Relaxed structures: amorphous Si70Y16Mg14 oxynitride with 69% N

A learned potential made each cell by melting and quenching, and DFT then relaxed it at 0 K.

A cell of the glass, with its volume free (Mg6N39O18Si30Y7), relaxed in r2SCAN+rVV10:
100
Lattice="10.5301 0 0 0 10.5301 0 0 0 10.5301" pbc="T T T"
N 5.858 1.625 0.014
Si 4.953 3.123 0.053
O 3.514 0.129 0.289
Mg 9.606 0.086 0.342
N 7.998 6.118 0.32
Si 1.982 10.133 0.279
Si 9.215 7.37 0.564
O 8.584 3.458 0.728
Si 2.392 4.288 0.659
N 5.903 9.51 0.758
Si 5.007 5.767 0.897
N 8.599 8.903 0.872
Si 4.971 0.461 0.956
O 0.922 0.641 0.957
N 3.499 2.997 0.999
O 3.4 5.597 0.954
N 1.908 8.506 0.955
N 5.887 4.286 1.084
Si 7.64 4.676 1.243
N 0.98 4.464 1.633
Si 7.437 9.723 1.737
O 8.307 0.643 1.814
N 9.933 6.958 2.065
O 5.421 6.745 2.165
Si 0.858 7.921 2.215
N 4.737 0.702 2.59
Y 1.251 2.245 2.596
Mg 8.338 2.491 2.555
Y 3.78 8.466 2.723
N 7.979 4.792 2.897
Y 4.436 3.167 3.114
Si 1.343 5.36 3.114
N 1.992 6.981 3.104
O 0.575 9.282 3.07
Si 8.973 6.136 3.313
Mg 9.588 0.001 3.422
N 6.953 9.779 3.469
N 2.384 4.143 3.721
Si 5.9 0.638 3.843
N 9.901 2.029 3.839
O 6.61 2.183 3.764
Si 5.989 6.537 3.779
N 7.645 7.116 4.006
N 10.404 5.698 4.191
N 5.378 5.09 4.438
O 5.006 7.723 4.363
N 2.488 1.699 4.477
Mg 7.114 3.93 4.74
Si 7.664 8.729 4.715
O 2.956 9.389 4.674
Y 1.004 8.102 4.998
N 9.259 9.282 5.003
Si 2.263 3.268 5.173
Si 3.245 0.411 5.258
N 4.998 0.546 5.304
Si 9.817 2.608 5.458
Si 0.231 5.282 5.804
N 0.746 3.584 5.938
N 8.658 3.783 5.949
Si 4.702 4.949 6.031
O 1.627 6.178 6.042
N 3.513 3.696 6.246
N 6.799 8.799 6.177
Y 4.598 8.673 6.291
Si 9.762 10.117 6.381
N 9.563 1.281 6.591
O 5.928 3.906 6.574
N 0.746 9.452 6.76
N 3.085 0.287 7.009
N 9.88 5.886 7.144
N 4.463 6.275 7.119
Y 4.733 1.8 7.263
Si 8.867 4.568 7.435
Si 7.384 9.153 7.678
O 8.98 9.405 7.69
Y 2.258 4.905 7.834
Si 1.634 10.437 7.833
Mg 10.063 7.719 7.969
O 6.871 2.39 8.175
Si 6.236 3.923 8.191
Si 9.825 1.786 8.261
O 0.873 1.298 8.413
N 7.447 5.076 8.371
O 9.712 3.469 8.453
N 6.45 10.358 8.576
Si 4.213 6.9 8.71
O 4.61 8.55 8.733
N 7.199 7.98 8.924
N 4.766 3.705 8.992
N 2.586 6.806 9.064
Si 7.139 1.243 9.334
N 1.638 9.515 9.272
N 8.806 1.139 9.432
Si 7.063 6.375 9.435
Si 5.969 9.027 9.613
O 1.647 4.104 9.746
N 5.387 6.41 9.909
N 10.446 7.271 9.897
Si 1.533 7.84 9.867
Mg 10.245 4.275 10.416

A cell of the glass, with its volume free (Mg6N39O18Si30Y7), relaxed in r2SCAN+rVV10:
100
Lattice="10.5121 0 0 0 10.5121 0 0 0 10.5121" pbc="T T T"
N 3.704 0.005 0.175
Si 9.598 5.482 0.367
Y 9.575 2.013 0.606
N 7.771 8.469 0.639
N 3.046 5.149 0.761
N 1.249 1.346 0.927
Y 4.068 8.323 0.864
Si 4.853 5.033 1.021
O 7.607 3.21 1.133
O 5.432 6.568 1.107
N 1.852 7.666 1.584
O 9.295 5.327 1.992
O 9.207 0.303 2.054
Si 2.349 6.072 2.147
Y 0.602 9.68 2.073
Y 6.976 10.096 2.22
O 5.9 1.594 2.299
Mg 7.025 6.972 2.365
Si 1.45 2.083 2.479
Si 6.657 3.013 2.511
N 5.492 4.312 2.491
N 10.464 2.88 2.721
N 4.871 9.302 2.737
O 2.799 2.862 2.932
O 1.134 5.274 2.953
Si 10.185 4.509 3.14
N 1.627 0.595 3.33
Y 4.111 0.883 3.293
N 3.516 6.116 3.365
O 7.955 8.279 3.58
N 7.778 2.852 3.725
Si 4.906 5.22 3.866
Y 9.333 1.156 4.116
Mg 2.534 4.295 4.317
O 7.332 0.168 4.407
N 6.018 6.417 4.352
Y 4.19 8.094 4.575
N 9.482 4.765 4.7
O 0.977 9.088 4.703
Si 1.641 0.114 4.956
Si 8.272 3.604 5.103
N 4.427 4.297 5.236
Si 7.836 8.334 5.209
N 3.244 10.401 5.439
N 5.295 1.542 5.586
N 0.533 1.047 5.722
Si 6.475 0.204 5.789
O 1.368 4.355 5.772
Si 6.774 5.91 5.777
N 6.189 8.882 5.943
N 6.993 4.234 5.984
Si 9.758 5.857 6.016
N 8.225 6.78 5.96
N 9.122 9.241 5.998
O 8.938 2.4 6.064
Si 5.495 3.289 6.107
Si 0.187 8.528 6.059
N 0.486 6.916 6.189
Si 3.836 1.043 6.509
N 3.847 7.412 6.775
Si 10.2 1.713 6.959
N 2.924 2.421 6.968
Si 1.76 3.673 7.143
N 7.289 0.451 7.207
Mg 4.26 5.361 7.315
O 6.15 6.461 7.342
Si 5.294 8.007 7.328
O 0.945 9.05 7.468
Si 8.569 9.959 7.488
O 9.424 5.168 7.577
Mg 2.044 7.036 7.616
N 5.296 3.443 7.825
N 0.355 2.957 7.867
N 9.765 0.488 8.159
N 4.487 0.884 8.152
Mg 8.014 6.502 8.236
N 2.398 4.866 8.288
Si 3.942 2.569 8.375
Mg 6.79 1.834 8.509
Si 9.743 3.923 8.678
N 8.329 8.659 8.689
Si 0.605 10.104 8.691
O 1.83 0.555 8.919
N 5.437 8.73 8.964
N 8.321 3.061 9.212
O 2.391 7.652 9.472
Si 4.915 10.436 9.474
Si 6.973 9.16 9.742
N 3.031 2.747 9.837
Si 2.188 4.309 9.925
N 6.512 0.246 10.127
N 8.094 5.55 10.108
Si 7.321 4.072 10.232
N 0.219 4.295 10.182
Si 9.203 8.345 10.208
N 0.216 9.298 10.2
Si 2.495 1.151 10.309
O 5.675 4.253 10.326
N 10.21 6.977 10.432
Si 1.197 7.772 10.495

A cell of the glass, with its volume free (Mg6N41O17Si31Y7), relaxed in r2SCAN+rVV10:
102
Lattice="10.6415 0 0 0 10.6415 0 0 0 10.6415" pbc="T T T"
N 10.37 0.585 0.114
N 7.548 9.138 0.056
Si 2.266 2.271 0.241
N 1.931 9.362 0.204
N 4.712 10.201 0.222
O 8.876 2.823 0.411
N 3.947 5.786 0.436
N 10.173 8.15 0.607
N 7.852 6.394 0.666
Si 0.303 9.729 0.796
N 0.869 3.058 0.924
Si 8.514 8.177 0.991
Si 3.256 10.263 1.033
Si 10.118 2.03 1.083
O 4.983 2.672 1.496
O 1.006 5.678 1.483
O 5.582 7.665 1.547
Mg 6.767 10.391 1.513
N 2.767 1.218 1.569
Y 7.05 2.837 1.777
Si 6.607 6.346 1.834
Si 3.989 5.302 2.101
Si 1.22 4.201 2.178
Y 1.551 7.656 2.305
N 3.37 9.236 2.404
Si 3.799 2.345 2.471
N 5.688 5.007 2.467
N 0.542 9.835 2.471
N 2.908 3.936 2.574
N 8.353 8.963 2.612
O 9.803 1.75 2.672
Si 4.52 8.081 2.796
N 6.729 1.025 3.065
N 3.596 6.662 3.153
N 7.352 6.625 3.319
O 0.146 4.21 3.423
Si 9.854 9.438 3.443
N 7.928 4.029 3.539
Y 2.3 0.006 3.946
Si 6.754 5.143 3.922
O 10.498 7.854 3.882
Si 7.362 8.194 3.851
N 5.678 8.677 3.92
N 4.084 1.682 4.04
Si 10.192 1.501 4.297
Si 9.381 4.241 4.336
Si 5.773 1.273 4.372
O 1.16 1.81 4.482
N 9.783 10.548 4.72
Mg 2.748 2.827 5.154
Mg 4.026 6.296 5.189
Si 9.709 7.205 5.189
N 9.406 2.703 5.321
N 8.216 8.153 5.309
O 6.362 2.539 5.406
O 6.057 5.42 5.417
N 9.406 5.561 5.396
Si 4.991 9.284 5.355
N 3.306 9.462 5.526
N 5.835 0.056 5.722
O 3.445 4.584 5.793
Si 7.886 2.483 6.167
Mg 8.482 10.039 6.24
O 5.072 7.995 6.447
N 2.615 6.935 6.549
N 10.558 7.606 6.591
Y 7.629 6.556 6.907
Si 3.396 8.364 6.864
Y 5.441 3.815 7.14
O 7.792 3.843 7.093
N 2.946 2.778 7.212
N 7.71 1.177 7.26
Mg 9.995 3.857 7.307
Si 2.66 4.473 7.296
Si 1.172 6.655 7.308
Si 6.117 0.503 7.354
N 1.057 4.974 7.64
Si 10.271 8.572 7.982
N 8.634 8.771 7.985
O 3.897 5.066 8.333
N 4.975 1.445 8.392
N 0.544 9.984 8.382
O 10.14 2.099 8.479
N 3.307 8.868 8.465
Si 3.335 2.051 8.643
N 6.177 9.926 8.559
O 8.716 5.566 8.912
N 6.593 7.2 8.914
N 0.843 7.527 8.857
Si 0.394 0.895 9.115
Si 7.366 8.798 9.071
Si 1.806 9.008 9.15
Mg 8.276 1.93 9.31
N 2.022 1.279 9.476
N 6.124 4.522 9.601
Si 7.249 5.811 9.711
Si 5.601 0.445 9.75
Si 4.408 4.611 9.944
N 3.468 3.156 10.013
Y 4.724 7.956 9.976
Y 10.433 6.042 10.27
O 6.822 1.219 10.506

A cell of the glass, with its volume free (Mg6N39O18Si30Y7), relaxed in r2SCAN+rVV10:
100
Lattice="10.6731 0 0 0 10.6731 0 0 0 10.6731" pbc="T T T"
O 2.822 1.786 0.087
O 1.75 5.26 0.1
N 5.98 8.714 0.162
Si 2.214 8.237 0.32
N 3.205 9.7 0.288
N 10.541 1.615 0.431
Y 4.763 2.764 0.644
Si 9.728 7.54 0.735
O 6.515 4.303 0.834
Si 3.25 5.401 0.817
Si 7.53 9.78 0.826
N 3.533 7.176 0.932
N 0.655 8.152 0.962
Si 2.922 0.523 1.123
O 9.876 6.071 1.519
Si 5.034 7.974 1.541
N 6.98 0.359 1.702
N 8.595 8.609 1.7
Si 0.23 1.135 1.909
N 4.223 1.028 2.122
N 1.591 0.23 2.192
N 3.622 4.442 2.152
N 6.146 7.045 2.364
Si 5.625 0.194 2.631
O 4.885 9.275 2.658
Y 6.494 4.887 2.894
Si 7.619 7.76 2.897
Si 9.888 5.639 3.09
Y 0.455 8.505 3.206
N 9.998 1.317 3.275
N 10.088 4.004 3.626
N 8.408 6.33 3.574
Si 3.64 4.551 3.847
N 7.461 3.065 3.854
Si 9.067 2.62 4.043
N 0.581 6.246 4.019
Y 3.086 10.662 3.96
O 2.346 8.66 4.091
O 4.958 3.559 4.184
N 5.821 0.741 4.302
O 4.105 6.06 4.275
N 7.304 8.427 4.44
Mg 5.498 7.385 4.611
Si 6.143 2.479 4.715
Si 0.643 4.626 4.681
Si 10.373 0.672 4.864
N 10.031 9.694 4.889
N 2.336 4.245 4.974
Si 8.018 6.986 5.208
O 1.286 0.904 5.354
Mg 7.83 10.16 5.373
Y 2.577 7.152 5.522
N 9.217 1.727 5.561
N 6.785 6.017 5.804
N 3.671 0.299 6.036
Si 5.275 0.622 5.989
N 9.254 7.325 6.228
O 4.538 8.073 6.181
N 0.208 4.274 6.318
Si 10.082 8.764 6.331
N 5.845 2.223 6.412
Si 1.86 3.95 6.721
Si 2.306 0.885 6.764
N 6.233 10.197 6.861
N 0.935 8.224 6.957
Mg 10.624 6.239 7.108
Mg 9.789 2.746 7.153
N 2.452 2.492 7.35
Si 5.452 8.773 7.334
O 9.197 9.851 7.317
Si 6.532 6.111 7.469
O 4.957 5.691 7.692
Y 4.521 3.596 7.904
N 2.266 5.11 7.96
N 1.764 0.019 8.088
N 6.651 7.755 8.082
Si 1.286 9.108 8.375
Y 6.856 1.119 8.462
N 7.43 5.215 8.648
O 4.388 8.846 8.618
N 9.241 1.458 8.779
Mg 3.616 6.452 8.898
Si 9.409 10.384 8.872
N 10.467 5.834 9
Mg 1.619 1.627 9.303
O 0.512 3.302 9.255
Si 1.121 4.9 9.29
O 2.11 7.957 9.334
N 6.011 2.904 9.374
O 10.643 9.455 9.363
Si 8.925 5.559 9.474
Si 7.33 8.163 9.576
O 5.174 0.477 9.712
N 7.998 9.819 9.787
Si 9.793 2.591 10.014
Si 7.06 4.052 9.956
Si 4.644 9.691 9.999
N 8.777 3.927 10.224
O 4.129 4.854 10.209
N 8.545 7.115 10.183

A cell of the glass, with its volume free (Mg6N39O18Si30Y7), relaxed in r2SCAN+rVV10:
100
Lattice="10.6873 0 0 0 10.6873 0 0 0 10.6873" pbc="T T T"
N 5.303 7.268 0.083
O 6.292 10.621 0.141
Y 7.312 8.752 0.524
N 9.685 0.121 0.579
Si 10.39 9.292 0.842
O 9.534 4.85 0.916
Mg 7.624 5.153 1.147
Si 2.501 10.082 1.085
Si 9.63 1.777 1.196
Si 2.377 2.39 1.166
Si 3.126 5.136 1.35
N 1.435 5.577 1.349
N 2.963 0.924 1.647
N 0.613 2.706 1.575
Si 4.676 7.682 1.627
N 3.573 8.932 1.662
Si 0.173 4.528 1.77
O 5.937 4.871 1.828
O 9.271 8.405 1.765
N 1.046 9.449 1.821
N 3.438 3.53 1.867
Y 5.356 0.09 2.278
N 6.014 8.362 2.427
N 3.826 6.332 2.485
Si 5.312 3.659 2.597
N 6.158 2.221 2.717
O 7.918 6.453 2.691
N 9.146 2.039 2.795
Y 1.83 7.518 2.78
Si 9.106 7.571 3.218
Si 0.031 2.565 3.38
N 0.056 4.284 3.5
Si 6.731 7.354 3.55
Si 7.587 1.833 3.625
Mg 0.726 10.473 3.585
N 7.233 0.172 3.772
N 10.501 6.968 3.896
O 3.957 0.071 4.034
N 4.699 4.071 4.105
Y 3.342 2.259 4.168
Si 4.321 5.661 4.168
N 0.989 1.612 4.319
N 7.955 8.167 4.352
O 9.827 9.735 4.363
O 5.667 6.625 4.54
O 1.973 9.104 4.588
Si 8.206 9.821 4.627
Si 10.309 5.444 4.683
Si 3.473 9.582 4.965
O 8.036 2.585 5.067
O 8.812 5.1 5.283
N 3.298 6.099 5.45
O 4.7 1.679 6.034
N 2.568 3.29 6.016
N 0.694 5.625 6.04
Y 0.231 8.423 6.079
Si 8.373 3.758 6.213
N 4.414 9.139 6.187
O 7.683 10.107 6.216
Mg 5.8 0.073 6.265
Si 2.335 4.954 6.261
Mg 4.788 7.164 6.465
Y 0.578 1.776 6.663
O 10.116 10.585 6.73
Si 3.676 2.418 7.039
N 9.895 3.587 7.173
N 7.22 3.852 7.393
Si 8.805 9.933 7.442
Si 0.211 4.955 7.551
N 9.229 8.302 7.564
O 1.624 9.056 7.686
N 2.694 1.205 7.776
Mg 3.633 9.972 7.944
N 1.894 4.735 8.101
N 4.368 3.491 8.227
N 5.135 6.677 8.348
O 5.524 10.529 8.263
Si 6.081 3.608 8.606
N 8.201 0.105 8.821
N 10.241 5.938 8.766
N 0.223 1.241 8.927
Si 9.411 7.435 8.986
Si 1.83 1.101 9.22
Si 3.086 4.057 9.171
Si 6.534 0.539 9.304
O 6.338 2.131 9.314
Y 8.772 4.149 9.251
Si 1.517 8.834 9.294
Si 6.385 6.402 9.511
Si 4.018 6.821 9.634
Si 9.459 0.934 9.695
N 2.563 7.602 9.675
N 6.647 4.75 9.806
N 7.912 7.169 9.799
Mg 1.206 6.149 10.014
N 10.611 8.404 10.035
N 2.223 10.286 10.035
O 2.408 2.609 10.109
N 3.494 5.221 10.339
N 8.917 2.345 10.494

A cell of the glass, with its volume free (Mg6N39O18Si30Y7), relaxed in r2SCAN+rVV10:
100
Lattice="10.6754 0 0 0 10.6754 0 0 0 10.6754" pbc="T T T"
N 6.642 0.304 0.094
Si 1.792 1.574 0.227
Y 5.23 2.235 0.38
Y 8.961 0.714 0.489
N 4.92 6.625 0.474
Mg 3.227 7.951 0.453
N 3.849 4.204 0.667
Si 2.083 4.397 0.792
O 4.399 9.471 0.752
N 3.238 1.27 1.098
N 6.831 8.382 1.215
Si 6.039 9.858 1.177
O 0.561 1.188 1.278
O 10.529 7.86 1.428
O 7.159 3.031 1.51
Si 3.706 10.541 1.877
Y 8.502 7.298 2.018
Mg 4.949 5.327 2.166
N 1.187 4.474 2.266
N 5.37 10.628 2.594
N 8.899 1.396 2.846
N 2.522 9.632 2.764
Si 7.716 2.607 2.979
O 6.725 5.879 2.95
Y 0.448 2.477 3.091
O 8.869 9.177 3.071
O 8.507 3.968 3.556
N 3.594 5.089 3.581
Si 1.928 5.305 3.557
O 1.694 7.028 3.595
Si 8.903 10.633 3.77
N 6.385 2.204 3.927
Si 2.805 8.286 3.858
Mg 10.503 8.262 4.012
Si 1.621 10.496 4.046
Si 5.914 0.52 4.11
O 10.601 10.505 4.137
Si 7.649 5.235 4.213
O 4.344 7.978 4.166
N 2.082 1.402 4.277
Mg 6.223 7.437 4.359
N 8.404 6.722 4.621
N 7.484 10.635 4.82
Si 3.447 4.417 5.119
N 2.023 9.204 5.117
N 4.644 0.313 5.213
N 1.654 4.428 5.158
N 6.495 4.632 5.32
Si 3.426 1.497 5.356
N 4.276 2.966 5.416
Si 6.006 2.956 5.395
Si 9.336 6.634 6.131
N 10.433 7.962 6.062
N 9.821 5.081 6.314
N 3.994 5.436 6.322
Y 4.325 9.065 6.409
Si 7.575 0.469 6.521
N 5.949 7.236 6.498
Si 0.652 4.543 6.647
Si 5.664 5.521 6.575
Si 1.295 8.535 6.567
O 2.639 1.406 6.83
N 6.699 2.035 6.755
O 9.18 0.568 6.905
N 2.655 7.747 7.153
Mg 0.556 1.147 7.379
N 6.996 9.743 7.433
Si 3.042 6.174 7.485
O 0.455 3.11 7.642
Si 6.91 8.008 7.646
N 8.402 7.107 7.726
N 0.976 9.801 7.669
O 6.025 4.501 7.804
N 1.574 5.408 7.858
Y 9.517 9.278 7.971
Si 5.996 2.877 8.15
Si 3.357 1.16 8.327
N 3.77 10.14 8.408
N 4.6 2.151 8.758
O 4.06 5.998 8.769
Si 2.108 9.893 8.985
Mg 5.745 10.222 9.103
Si 9.09 6.436 9.217
O 6.207 8.065 9.17
N 1.884 0.959 9.286
Si 0.061 3.297 9.312
Si 0.905 5.981 9.326
N 10.547 7.384 9.369
N 10.134 4.973 9.476
O 6.775 2.98 9.558
N 9.511 2.309 9.829
O 9.743 9.636 10.198
Si 3.884 5.571 10.312
N 1.413 3.232 10.42
N 1.78 9.017 10.371
N 7.886 6.338 10.453
Y 8.247 3.983 10.559
N 2.128 5.956 10.581
Si 6.409 7.292 10.642
Si 0.209 8.514 10.659
